Relaxed point defects in SrCa2P2 (Pnma)

Each is one defect in a periodic cell, named by the atoms that it adds and removes. Nearby atoms may have rearranged, and its site needn't be the most stable one. Unless it was free, the lattice is the bulk crystal's, which may come from another functional.

One P vacancy (Ca32P31Sr16, charge +3), loosely relaxed in r2SCAN+rVV10:
79
Lattice="7.7529 -8.4192 0 7.7529 8.4192 0 0 0 16.2497" pbc="T T T"
P 5.783 -5.235 0.689
P 5.834 -1.052 0.668
P 13.53 -1.084 0.694
P 5.838 3.152 0.663
Ca 8.63 -5.048 0.875
Ca 8.627 7.147 0.873
Ca 8.716 -1.023 1.006
Ca 8.72 3.123 1.008
Sr 11.73 -3.218 1.64
Sr 3.978 -3.115 1.639
Sr 4.104 1.056 1.656
Sr 11.789 1.059 1.724
P 8.892 -3.308 3.275
P 8.884 1.052 3.319
P 8.892 5.411 3.274
Ca 6.468 -5.038 3.486
Ca 14.227 -1.277 3.49
Ca 6.573 -1.022 3.502
Ca 6.568 3.125 3.497
Ca 10.474 -1.078 4.612
Ca 10.479 3.181 4.606
P 4.769 1.051 4.713
Ca 10.614 -5.036 4.764
Ca 2.858 -1.279 4.767
P 13.011 1.052 4.761
P 5.012 -3.122 4.879
P 5.012 5.228 4.88
Sr 7.865 -3.159 6.449
Sr 7.889 1.048 6.407
Sr 7.865 5.27 6.45
Sr 7.845 -7.372 6.579
Ca 4.848 -5.257 7.095
Ca 12.602 -1.059 7.095
Ca 4.845 -1.031 7.167
Ca 4.844 3.134 7.166
P 9.694 -1.047 7.396
P 9.693 3.149 7.392
P 9.676 -5.262 7.463
P 1.925 -1.056 7.465
P 5.843 -3.157 8.823
P 5.859 1.052 8.797
P 13.593 1.051 8.824
P 5.844 5.26 8.823
Ca 10.675 -3.143 9.204
Ca 2.909 1.051 9.247
Ca 10.679 1.052 9.193
Ca 10.673 5.244 9.206
Sr 7.617 -5.265 9.91
Sr 7.638 -1.046 9.873
Sr 7.641 3.15 9.874
Sr 7.617 7.363 9.91
P 10.493 -5.286 11.442
P 2.739 -1.034 11.444
P 10.504 -1.049 11.389
P 10.506 3.148 11.393
Ca 5.028 -3.151 11.637
Ca 5.059 1.049 11.609
Ca 12.792 1.05 11.631
Ca 5.028 5.251 11.637
Ca 8.92 -3.144 12.708
Ca 8.922 1.049 12.715
Ca 8.918 5.243 12.706
Ca 1.117 1.051 12.771
P 6.611 -1.047 12.944
P 6.61 3.145 12.945
P 6.628 -5.27 12.983
P 14.382 -1.049 12.982
Sr 3.728 -1.036 14.503
Sr 11.518 -1.039 14.472
Sr 3.726 3.136 14.504
Sr 11.52 3.139 14.476
Ca 6.755 -3.1 15.089
Ca 6.826 1.048 15.124
Ca 6.755 5.202 15.088
Ca 14.516 1.049 15.207
P 9.717 -3.109 15.498
P 9.717 5.208 15.496
P 9.736 1.051 15.555
P 1.91 1.05 15.785

One P vacancy (Ca32P31Sr16, charge +1), loosely relaxed in r2SCAN+rVV10:
79
Lattice="7.7529 -8.4192 0 7.7529 8.4192 0 0 0 16.2497" pbc="T T T"
P 5.797 -5.26 0.677
P 5.796 -1.052 0.692
P 13.548 -1.053 0.679
P 5.8 3.156 0.69
Ca 8.707 -5.261 1.059
Ca 8.712 -1.049 1.059
Ca 8.716 3.155 1.06
Ca 8.706 7.366 1.06
Sr 4.005 -3.162 1.72
Sr 11.759 -3.159 1.718
Sr 4.013 1.055 1.732
Sr 11.762 1.057 1.719
P 8.884 -3.159 3.289
P 1.145 1.055 3.291
P 8.904 1.054 3.285
P 8.883 5.265 3.29
Ca 6.591 -5.263 3.501
Ca 6.609 -1.069 3.507
Ca 14.348 -1.049 3.504
Ca 6.609 3.174 3.505
Ca 10.453 -5.265 4.592
Ca 10.491 -1.073 4.598
Ca 2.698 -1.047 4.593
Ca 10.495 3.18 4.593
P 5.003 -3.15 4.833
P 12.765 1.053 4.837
P 5.003 5.259 4.833
P 5.061 1.053 4.926
Sr 7.971 1.049 6.297
Sr 7.872 -7.37 6.389
Sr 7.893 -3.153 6.381
Sr 7.892 5.264 6.382
Ca 4.809 -1.103 7.002
Ca 4.808 3.21 7.001
Ca 12.58 -1.052 7.062
Ca 12.577 3.158 7.062
P 9.68 -5.267 7.439
P 9.663 -1.054 7.447
P 1.928 -1.046 7.441
P 9.66 3.159 7.444
P 5.834 -3.093 8.802
P 13.59 1.053 8.807
P 5.835 5.197 8.802
Ca 10.671 -3.166 9.2
Ca 2.915 -3.149 9.201
Ca 2.877 1.054 9.193
Ca 10.665 1.053 9.197
Sr 7.6 -5.245 9.863
Sr 7.623 -0.999 9.864
Sr 7.625 3.106 9.864
Sr 7.599 7.347 9.862
P 10.505 -5.286 11.394
P 10.486 -1.064 11.403
P 2.752 -1.027 11.393
P 10.486 3.167 11.404
Ca 5.024 -3.144 11.645
Ca 12.785 1.053 11.638
Ca 5.027 5.249 11.644
Ca 5.016 1.053 11.699
Ca 8.912 -3.164 12.746
Ca 1.145 1.053 12.742
Ca 8.907 1.051 12.738
Ca 8.912 5.269 12.745
P 6.623 -5.254 12.946
P 14.375 -1.059 12.947
P 6.611 -1.047 12.95
P 6.611 3.151 12.95
Sr 3.742 -1.064 14.538
Sr 11.496 -1.052 14.514
Sr 3.74 3.166 14.541
Sr 11.498 3.159 14.515
Ca 6.798 -7.366 15.184
Ca 6.797 -3.156 15.184
Ca 6.806 1.051 15.194
Ca 6.798 5.262 15.184
P 9.707 -3.154 15.565
P 1.962 1.051 15.567
P 9.712 1.054 15.56
P 9.707 5.259 15.564

One P vacancy (Ca32P31Sr16, charge +2, atomic moments summing to 0.2 μB), relaxed in r2SCAN+rVV10:
79
Lattice="7.7529 -8.4192 0 7.7529 8.4192 0 0 0 16.2497" pbc="T T T"
P 5.802 -5.247 0.694
P 13.551 -1.072 0.697
P 5.812 -1.049 0.671
P 5.813 3.15 0.67
Ca 8.667 -5.112 0.942
Ca 8.664 7.211 0.941
Ca 8.71 -1.032 1.031
Ca 8.711 3.134 1.031
Sr 11.744 -3.185 1.671
Sr 3.992 -3.138 1.671
Sr 4.058 1.052 1.695
Sr 11.784 1.054 1.725
P 8.887 -3.244 3.28
P 8.891 1.052 3.306
P 8.888 5.344 3.282
Ca 6.514 -5.101 3.509
Ca 14.27 -1.215 3.511
Ca 6.587 -1.027 3.504
Ca 6.586 3.129 3.502
Ca 10.469 -1.064 4.614
Ca 10.473 3.167 4.611
Ca 10.564 -5.117 4.704
Ca 2.811 -1.199 4.704
P 4.884 1.052 4.775
P 12.907 1.051 4.786
P 4.999 -3.127 4.853
P 4.997 5.231 4.852
Sr 7.872 -3.155 6.434
Sr 7.882 1.049 6.398
Sr 7.871 5.261 6.434
Sr 7.861 -7.368 6.497
Ca 12.591 -1.056 7.079
Ca 4.84 -1.032 7.125
Ca 4.839 3.135 7.125
Ca 12.591 3.158 7.079
P 9.675 -5.262 7.448
P 1.922 -1.054 7.449
P 9.683 -1.046 7.415
P 9.682 3.148 7.412
P 5.835 -3.159 8.812
P 5.85 1.051 8.808
P 13.598 1.051 8.817
P 5.835 5.261 8.812
Ca 2.917 -3.168 9.198
Ca 10.671 -3.15 9.198
Ca 2.915 1.051 9.226
Ca 10.679 1.051 9.194
Sr 7.621 -5.252 9.886
Sr 7.634 -1.064 9.865
Sr 7.634 3.165 9.865
Sr 7.621 7.352 9.886
P 10.491 -5.276 11.43
P 10.501 -1.053 11.397
P 2.737 -1.043 11.43
P 10.501 3.152 11.398
Ca 5.029 -3.153 11.633
Ca 5.043 1.049 11.624
Ca 12.783 1.05 11.64
Ca 5.029 5.253 11.633
Ca 8.917 -3.148 12.716
Ca 8.926 1.049 12.729
Ca 8.915 5.247 12.714
Ca 1.14 1.051 12.768
P 6.615 -1.049 12.95
P 6.615 3.147 12.95
P 6.626 -5.267 12.971
P 14.379 -1.052 12.971
Sr 3.731 -1.032 14.5
Sr 11.512 -1.032 14.484
Sr 3.73 3.133 14.502
Sr 11.513 3.132 14.486
Ca 6.774 -3.118 15.12
Ca 6.813 1.05 15.145
Ca 6.773 5.219 15.119
Ca 14.531 1.05 15.195
P 9.717 -3.125 15.524
P 9.717 5.226 15.521
P 9.725 1.051 15.564
P 1.928 1.05 15.7

One Sr vacancy (Ca32P32Sr15, charge -1, atomic moments summing to 0.4 μB), relaxed in r2SCAN+rVV10:
79
Lattice="7.7529 -8.4192 0 7.7529 8.4192 0 0 0 16.2497" pbc="T T T"
P 5.788 -5.261 0.689
P 5.802 -1.06 0.687
P 13.538 -1.053 0.692
P 5.803 3.165 0.684
Ca 8.701 -5.257 1.049
Ca 8.7 7.36 1.049
Ca 8.702 -1.068 1.072
Ca 8.705 3.17 1.071
Sr 4.007 1.056 1.711
Sr 11.735 1.057 1.711
Sr 4.023 -3.153 1.779
Sr 11.775 -3.166 1.779
P 1.14 1.052 3.115
P 8.885 -3.188 3.306
P 8.859 1.052 3.303
P 8.891 5.291 3.301
Ca 6.597 -1.072 3.526
Ca 6.593 3.185 3.525
Ca 6.624 -5.381 3.581
Ca 14.378 -0.933 3.583
Ca 10.473 -1.106 4.633
Ca 10.477 3.207 4.627
Ca 10.362 -5.42 4.655
Ca 2.61 -0.892 4.657
P 12.564 1.054 4.726
P 5.046 -3.183 4.835
P 5.006 1.056 4.818
P 5.045 5.299 4.833
Sr 7.908 -3.229 6.388
Sr 7.907 1.05 6.393
Sr 7.909 5.336 6.387
Ca 4.862 -1.095 7.036
Ca 12.683 -0.925 7.041
Ca 12.681 3.028 7.043
Ca 4.86 3.208 7.032
P 9.74 -5.276 7.445
P 9.683 -1.074 7.442
P 1.988 -1.038 7.447
P 9.684 3.176 7.439
P 5.868 -3.198 8.797
P 5.877 1.054 8.793
P 5.869 5.301 8.797
P 13.449 1.052 8.946
Ca 2.966 1.053 9.123
Ca 2.955 -3.164 9.176
Ca 10.709 -3.154 9.177
Ca 10.638 1.051 9.224
Sr 7.647 -5.342 9.768
Sr 7.648 7.444 9.768
Sr 7.624 -1.082 9.856
Sr 7.627 3.186 9.856
P 10.508 -5.265 11.413
P 2.756 -1.056 11.412
P 10.465 -1.069 11.444
P 10.468 3.166 11.444
Ca 5.052 -3.195 11.626
Ca 5.016 1.052 11.623
Ca 5.053 5.297 11.627
Ca 12.759 1.049 11.679
Ca 8.897 -3.191 12.724
Ca 1.166 1.05 12.716
Ca 8.882 1.05 12.741
Ca 8.895 5.29 12.721
P 6.625 -5.264 12.972
P 6.606 -1.058 12.958
P 14.379 -1.052 12.971
P 6.607 3.16 12.957
Sr 3.749 -1.06 14.502
Sr 11.487 -1.055 14.521
Sr 3.747 3.165 14.502
Sr 11.488 3.155 14.524
Ca 6.809 -7.369 15.191
Ca 6.795 -3.162 15.181
Ca 6.784 1.052 15.187
Ca 6.795 5.268 15.181
P 1.978 1.051 15.525
P 9.71 -3.156 15.57
P 9.687 1.05 15.569
P 9.712 5.26 15.568

One Ca vacancy (Ca31P32Sr16, charge -1, atomic moments summing to 0.4 μB), relaxed in r2SCAN+rVV10:
79
Lattice="7.7529 -8.4192 0 7.7529 8.4192 0 0 0 16.2497" pbc="T T T"
P 5.803 -5.265 0.681
P 5.782 -1.048 0.689
P 13.551 -1.048 0.687
P 5.786 3.151 0.687
Ca 8.717 -5.26 1.067
Ca 8.692 -1.036 1.076
Ca 8.696 3.14 1.077
Ca 8.713 7.363 1.068
Sr 4.004 -3.175 1.733
Sr 11.761 -3.153 1.732
Sr 3.994 1.057 1.747
Sr 11.767 1.061 1.745
P 8.882 -3.132 3.281
P 1.163 1.055 3.281
P 8.899 1.052 3.294
P 8.879 5.232 3.281
Ca 6.619 -5.256 3.529
Ca 14.381 -1.057 3.537
Ca 6.579 -1.04 3.532
Ca 6.577 3.149 3.531
Ca 10.495 -5.197 4.624
Ca 2.731 -1.118 4.631
Ca 10.498 -1.061 4.625
Ca 10.501 3.164 4.622
P 5.003 -3.158 4.822
P 12.79 1.053 4.829
P 5.006 5.271 4.824
P 5.003 1.055 4.881
Sr 7.95 -7.363 6.39
Sr 7.8 -3.06 6.39
Sr 7.939 1.043 6.393
Sr 7.817 5.173 6.397
Ca 4.868 -5.264 7.067
Ca 12.633 -1.053 7.066
Ca 4.724 2.994 7.249
Ca 4.709 -0.878 7.252
P 9.613 -5.14 7.374
P 1.847 -1.149 7.372
P 9.729 -1.067 7.44
P 9.723 3.153 7.439
P 5.84 -3.156 8.829
P 6.098 1.054 8.783
P 13.608 1.053 8.811
P 5.843 5.264 8.839
Ca 2.937 -3.176 9.185
Ca 10.698 -3.13 9.199
Ca 10.675 1.051 9.189
Sr 7.741 -5.315 9.82
Sr 7.753 7.424 9.817
Sr 7.662 -1.084 9.898
Sr 7.669 3.189 9.9
Ca 4.709 1.041 11.257
P 10.506 -1.018 11.439
P 10.511 3.119 11.441
P 10.466 -5.128 11.511
P 2.737 -1.197 11.512
Ca 5.043 -3.202 11.637
Ca 12.819 1.049 11.619
Ca 5.047 5.308 11.646
Ca 1.163 1.036 12.724
Ca 8.862 1.054 12.711
Ca 8.893 -3.1 12.762
Ca 8.894 5.214 12.76
P 6.58 -1.05 12.93
P 6.575 3.152 12.93
P 6.645 -5.278 12.964
P 14.39 -1.037 12.971
Sr 3.743 -1.058 14.486
Sr 11.495 -1.043 14.514
Sr 11.493 3.148 14.517
Sr 3.743 3.158 14.486
Ca 6.758 1.052 15.144
Ca 6.81 -7.368 15.184
Ca 6.791 -3.151 15.194
Ca 6.79 5.256 15.194
P 9.708 -3.142 15.584
P 1.959 1.051 15.561
P 9.686 1.051 15.554
P 9.706 5.247 15.585

One interstitial P atom (Ca32P33Sr16, charge +3), relaxed in r2SCAN+rVV10:
81
Lattice="7.7529 -8.4192 0 7.7529 8.4192 0 0 0 16.2497" pbc="T T T"
P 5.773 -5.365 0.658
P 5.769 -0.947 0.658
P 13.683 -1.297 0.877
Ca 1.078 -0.974 0.943
Ca 8.83 3.08 0.943
P 5.931 3.406 0.875
Ca 8.658 -5.266 1.071
Ca 8.654 -1.047 1.07
P 6.93 5.264 1.544
Sr 4.047 -3.158 1.635
Sr 11.738 0.979 1.769
Sr 3.986 1.134 1.771
Sr 11.549 -3.159 1.872
P 8.584 5.262 3.068
P 1.118 1.033 3.25
P 8.873 1.076 3.248
P 8.771 -3.156 3.326
Ca 6.52 -5.26 3.513
Ca 6.523 -1.052 3.513
Ca 14.308 -0.961 3.674
Ca 6.554 3.068 3.673
Ca 2.698 -0.947 4.633
Ca 10.453 3.057 4.631
Ca 10.409 -5.261 4.669
P 4.777 -3.154 4.706
Ca 10.407 -1.05 4.67
P 4.948 1.031 4.848
P 12.7 1.075 4.847
P 4.962 5.264 4.865
Sr 7.833 -7.332 6.434
Sr 7.84 -3.156 6.417
Sr 7.834 1.02 6.434
Sr 7.802 5.265 6.47
Ca 4.778 -1.056 7.075
Ca 12.546 -1.052 7.104
Ca 4.793 3.158 7.104
Ca 12.53 3.164 7.074
P 1.866 -1.046 7.405
P 9.618 3.154 7.404
P 9.638 -5.252 7.452
P 9.638 -1.061 7.452
P 5.801 -3.156 8.769
P 5.816 1.045 8.803
P 13.568 1.062 8.802
P 5.828 5.263 8.82
Ca 10.656 -3.156 9.199
Ca 2.902 1.057 9.177
Ca 10.655 1.05 9.176
Ca 10.645 5.263 9.161
Sr 7.605 -5.242 9.843
Sr 7.604 -1.071 9.843
Sr 7.607 3.15 9.858
Sr 7.606 7.376 9.856
P 10.513 -5.247 11.416
P 10.511 -1.069 11.415
P 2.753 -1.041 11.365
P 10.506 3.145 11.367
Ca 5.027 -3.157 11.605
Ca 5.029 1.049 11.605
Ca 12.781 1.054 11.605
Ca 5.044 5.262 11.603
Ca 8.888 -3.157 12.716
Ca 8.958 1.045 12.681
Ca 1.205 1.059 12.68
Ca 9.013 5.262 12.65
P 6.64 -5.26 12.938
P 6.639 -1.055 12.939
P 14.376 -1.031 12.993
P 6.622 3.135 12.995
Sr 11.478 -1.117 14.429
Sr 3.783 -1.009 14.448
Sr 3.725 3.223 14.431
Sr 11.538 3.113 14.45
Ca 6.95 5.263 14.971
Ca 6.875 -7.303 15.068
Ca 6.874 0.989 15.068
Ca 6.785 -3.157 15.154
P 9.774 0.982 15.543
P 2.021 1.124 15.542
P 9.825 5.262 15.485
P 9.711 -3.156 15.608

One interstitial P atom (Ca32P33Sr16, charge -1), relaxed in r2SCAN+rVV10:
81
Lattice="7.7529 -8.4192 0 7.7529 8.4192 0 0 0 16.2497" pbc="T T T"
P 5.697 -5.215 0.617
P 13.449 -1.103 0.619
P 5.742 -1.023 0.701
P 5.743 3.127 0.699
Ca 8.602 -5.1 0.881
Ca 8.603 7.195 0.887
Ca 8.679 -1.014 1.078
Ca 8.682 3.115 1.077
Sr 11.659 -3.212 1.707
Sr 3.909 -3.106 1.706
Sr 11.752 1.052 1.709
Sr 3.846 1.053 1.903
P 9.021 -6.291 3.299
P 8.883 -2.913 3.301
P 1.266 -0.016 3.298
P 8.869 1.053 3.272
P 8.884 5.021 3.297
Ca 6.518 -5.106 3.435
Ca 14.272 -1.206 3.437
Ca 6.589 -0.988 3.524
Ca 6.589 3.093 3.524
Ca 10.476 -0.934 4.596
Ca 10.476 3.043 4.595
Ca 10.621 -4.793 4.813
Ca 2.87 -1.514 4.811
P 12.823 1.054 4.762
P 5.1 -3.188 4.915
P 5.101 5.294 4.916
P 5.046 1.052 4.959
Sr 8.156 -7.365 6.118
Sr 7.894 -3.166 6.391
Sr 7.895 1.054 6.405
Sr 7.896 5.269 6.391
Ca 4.892 -5.302 7.025
Ca 12.644 -1.013 7.025
Ca 4.886 3.099 7.15
Ca 4.886 -0.995 7.15
P 9.7 -1.045 7.433
P 9.702 3.149 7.432
P 9.718 -5.235 7.522
P 1.966 -1.079 7.522
P 5.861 -3.161 8.826
P 13.608 1.052 8.792
P 5.862 5.266 8.825
P 5.879 1.052 8.893
Ca 2.95 -3.188 9.186
Ca 10.704 -3.128 9.185
Ca 2.928 1.052 9.242
Ca 10.693 1.052 9.176
Sr 7.644 -5.274 9.829
Sr 7.645 7.376 9.83
Sr 7.659 -1.07 9.876
Sr 7.661 3.175 9.875
P 10.498 -5.272 11.444
P 10.483 -1.05 11.41
P 2.745 -1.048 11.444
P 10.483 3.149 11.412
Ca 5.027 -3.15 11.637
Ca 12.791 1.05 11.61
Ca 5.028 5.249 11.637
Ca 5.029 1.049 11.667
Ca 8.888 -3.179 12.717
Ca 8.872 1.05 12.743
Ca 1.126 1.05 12.745
Ca 8.886 5.279 12.716
P 6.606 -5.26 12.944
P 14.357 -1.058 12.945
P 6.598 -1.049 12.964
P 6.598 3.147 12.963
Sr 3.701 -1.031 14.545
Sr 11.476 -1.034 14.475
Sr 3.7 3.131 14.546
Sr 11.477 3.133 14.477
Ca 6.727 -3.073 15.145
Ca 6.728 5.175 15.143
Ca 6.759 1.05 15.218
Ca 14.498 1.048 15.174
P 9.679 -3.098 15.493
P 9.684 1.049 15.545
P 9.682 5.199 15.492
P 1.87 1.049 15.571

One interstitial Sr atom (Ca32P32Sr17, charge +2), relaxed in r2SCAN+rVV10:
81
Lattice="7.7529 -8.4192 0 7.7529 8.4192 0 0 0 16.2497" pbc="T T T"
P 5.789 -1.054 0.724
P 5.827 -5.288 0.752
P 13.616 -1.054 0.777
P 5.825 3.183 0.752
Ca 1.012 -1.053 1.142
Ca 8.754 -5.279 1.159
Ca 8.754 3.171 1.158
Sr 8.737 -1.053 1.259
Sr 4.035 -3.172 1.808
Sr 4.035 1.065 1.81
Sr 11.831 -3.168 1.86
Sr 11.83 1.061 1.857
P 1.168 1.049 3.335
P 8.923 5.265 3.333
P 8.932 -3.204 3.387
P 8.933 1.099 3.387
Ca 6.634 -5.256 3.592
Ca 6.564 -1.053 3.618
Ca 14.409 -1.054 3.595
Ca 6.634 3.153 3.592
Ca 10.506 -5.291 4.687
Ca 2.748 -1.052 4.673
Ca 10.507 -1.053 4.72
Ca 10.506 3.187 4.687
P 5.036 -3.156 4.898
P 5.037 1.051 4.899
P 12.795 1.051 4.89
P 5.041 5.264 4.891
Sr 7.892 -7.372 6.43
Sr 7.893 5.268 6.425
Sr 7.914 -3.156 6.455
Sr 7.913 1.05 6.456
Ca 4.852 -5.263 7.111
Ca 4.876 -1.053 7.108
Ca 12.6 -1.053 7.114
Ca 4.851 3.159 7.111
P 9.685 -5.281 7.488
P 1.928 -1.053 7.464
P 9.693 -1.053 7.531
P 9.684 3.176 7.487
P 5.883 -3.161 8.861
P 13.559 1.026 8.868
P 5.882 1.057 8.859
P 5.81 5.286 8.866
Ca 10.67 -3.185 9.214
Ca 2.955 -3.122 9.189
Ca 2.954 1.016 9.189
Ca 10.666 1.082 9.215
Sr 7.618 -5.328 9.819
Sr 7.619 3.219 9.823
Sr 7.644 -1.049 9.948
Sr 7.648 7.365 9.865
P 2.771 -1.054 11.417
P 2.814 3.036 11.401
P 10.569 3.275 11.402
Ca 5.024 -3.164 11.642
P 10.415 -1.055 11.595
Ca 5.023 1.06 11.64
Ca 12.779 1.015 11.676
Ca 5.028 5.298 11.675
Ca 8.892 -3.71 12.691
Ca 8.89 1.605 12.688
Ca 1.199 0.95 12.759
Ca 8.949 5.361 12.755
P 6.593 -5.338 13.007
P 14.424 -1.052 13.002
P 6.474 -1.05 13.031
P 6.592 3.232 13.008
Ca 8.961 -1.054 13.977
Sr 3.741 -1.053 14.575
Sr 3.815 3.141 14.578
Sr 11.57 3.171 14.578
Sr 11.872 -1.055 14.672
Ca 6.903 -7.339 15.259
Ca 6.713 -3.246 15.268
Ca 6.711 1.139 15.269
Ca 6.902 5.233 15.258
P 9.72 -3.178 15.514
P 9.72 1.071 15.51
P 2.003 1.077 15.614
P 9.755 5.234 15.612

One interstitial Ca atom (Ca33P32Sr16, charge +2), loosely relaxed in r2SCAN+rVV10:
81
Lattice="7.7529 -8.4192 0 7.7529 8.4192 0 0 0 16.2497" pbc="T T T"
P 5.763 -5.285 0.682
P 13.572 -1.057 0.729
P 5.756 -1.027 0.687
P 5.826 3.166 0.727
Ca 8.623 -5.29 1.038
Ca 8.619 -1.023 1.039
Ca 1.055 -0.949 1.009
Ca 8.814 3.057 1.01
Sr 11.42 -3.161 1.622
Sr 4.014 -3.165 1.722
Sr 3.969 1.07 1.715
Sr 11.72 1.053 1.711
Ca 6.602 5.264 2.258
P 8.856 -3.159 3.293
P 8.932 0.981 3.286
P 1.178 1.126 3.285
P 9.058 5.26 3.282
Ca 6.569 -5.164 3.539
Ca 6.577 -1.146 3.544
Ca 14.394 -0.527 3.611
Ca 6.641 2.634 3.608
Ca 10.501 -5.228 4.617
Ca 10.494 -1.086 4.622
Ca 10.514 3.143 4.648
Ca 2.755 -1.035 4.654
P 5.122 5.266 4.662
P 5.005 -3.153 4.883
P 4.97 0.948 4.897
P 12.721 1.16 4.896
Sr 7.884 5.273 6.338
Sr 7.884 -3.148 6.431
Sr 7.916 -7.311 6.477
Sr 7.917 0.982 6.477
Ca 4.822 -5.227 7.111
Ca 4.825 -1.083 7.11
Ca 12.619 -1.023 7.083
Ca 4.862 3.131 7.086
P 9.723 -5.235 7.432
P 1.9 -1.051 7.442
P 9.729 -1.079 7.434
P 9.647 3.156 7.436
P 5.852 -3.155 8.839
P 5.844 1.04 8.817
P 13.597 1.068 8.818
P 5.848 5.264 8.771
Ca 10.694 -3.158 9.192
Ca 2.924 1.054 9.196
Ca 10.676 1.053 9.195
Ca 10.658 5.262 9.195
Sr 7.622 3.15 9.848
Sr 7.623 7.375 9.846
Sr 7.637 -5.264 9.876
Sr 7.638 -1.045 9.873
P 10.492 -5.26 11.415
P 2.734 -1.05 11.409
P 10.491 -1.055 11.415
P 10.488 3.156 11.409
Ca 5.018 -3.156 11.63
Ca 5.028 1.045 11.624
Ca 12.779 1.061 11.625
Ca 5.027 5.262 11.603
Ca 8.878 -3.158 12.719
Ca 1.146 1.054 12.709
Ca 8.899 1.053 12.708
Ca 8.932 5.262 12.702
P 6.602 -5.263 12.962
P 6.603 -1.05 12.961
P 14.356 -1.053 12.961
P 6.602 3.159 12.963
Sr 3.725 -1.059 14.489
Sr 11.471 -1.074 14.452
Sr 3.715 3.184 14.455
Sr 11.478 3.163 14.492
Ca 6.803 5.265 15.044
Ca 6.774 -7.352 15.133
Ca 6.775 1.038 15.134
Ca 6.757 -3.155 15.157
P 9.647 -3.154 15.535
P 9.715 1.015 15.539
P 1.964 1.089 15.539
P 9.664 5.264 15.579

One interstitial Ca atom (Ca33P32Sr16, charge +1, atomic moments summing to 0.2 μB), loosely relaxed in r2SCAN+rVV10:
81
Lattice="7.7529 -8.4192 0 7.7529 8.4192 0 0 0 16.2497" pbc="T T T"
P 5.76 -5.29 0.674
P 13.571 -1.069 0.721
P 5.758 -1.03 0.669
P 5.81 3.181 0.726
Ca 1.052 -0.965 1.027
Ca 8.621 -1.022 1.045
Ca 8.794 3.064 1.036
Ca 8.62 -5.291 1.05
Sr 11.4 -3.145 1.636
Sr 4.02 -3.16 1.736
Sr 11.72 1.043 1.737
Sr 3.984 1.065 1.746
Ca 6.565 5.258 2.29
P 9.058 5.281 3.244
P 8.825 -3.164 3.283
P 8.93 0.968 3.272
P 1.157 1.128 3.287
Ca 6.567 -5.179 3.546
Ca 6.566 -1.129 3.543
Ca 14.373 -0.527 3.615
Ca 6.637 2.642 3.697
Ca 10.488 -5.219 4.605
Ca 10.478 -1.084 4.608
Ca 2.73 -1.05 4.639
P 5.063 5.328 4.635
Ca 10.47 3.14 4.652
P 4.997 -3.161 4.879
P 4.908 0.907 4.86
P 12.709 1.168 4.897
Sr 7.89 5.218 6.342
Sr 7.878 -3.147 6.411
Sr 7.92 -7.313 6.462
Sr 7.917 1.03 6.472
Ca 4.909 3.136 7.016
Ca 4.834 -5.228 7.103
Ca 4.824 -1.078 7.089
Ca 12.615 -1.037 7.057
P 9.715 -5.233 7.424
P 1.895 -1.06 7.444
P 9.716 -1.076 7.437
P 9.718 3.161 7.488
P 5.865 -3.15 8.837
P 5.843 1.041 8.821
P 13.618 1.059 8.817
P 5.838 5.266 8.776
Ca 2.928 -3.156 9.202
Ca 10.7 -3.164 9.175
Ca 10.702 1.048 9.187
Ca 2.939 1.064 9.172
Sr 7.629 3.16 9.846
Sr 7.631 7.357 9.844
Sr 7.645 -5.258 9.871
Sr 7.645 -1.045 9.866
P 10.495 -5.26 11.415
P 10.498 -1.056 11.419
P 2.742 -1.047 11.415
P 10.501 3.153 11.427
Ca 5.037 -3.155 11.631
Ca 5.03 1.045 11.62
Ca 12.788 1.061 11.624
Ca 5.03 5.262 11.599
Ca 8.879 -3.156 12.709
Ca 1.155 1.056 12.715
Ca 8.907 1.054 12.717
Ca 8.941 5.259 12.706
P 6.612 -5.267 12.963
P 14.361 -1.054 12.963
P 6.611 -1.046 12.965
P 6.604 3.158 12.965
Sr 3.73 -1.056 14.492
Sr 11.472 -1.069 14.46
Sr 3.717 3.177 14.457
Sr 11.481 3.161 14.493
Ca 6.786 -7.363 15.144
Ca 6.783 1.052 15.149
Ca 6.816 5.261 15.058
Ca 6.76 -3.158 15.156
P 9.645 -3.157 15.526
P 9.717 1.021 15.545
P 1.967 1.086 15.548
P 9.68 5.261 15.569
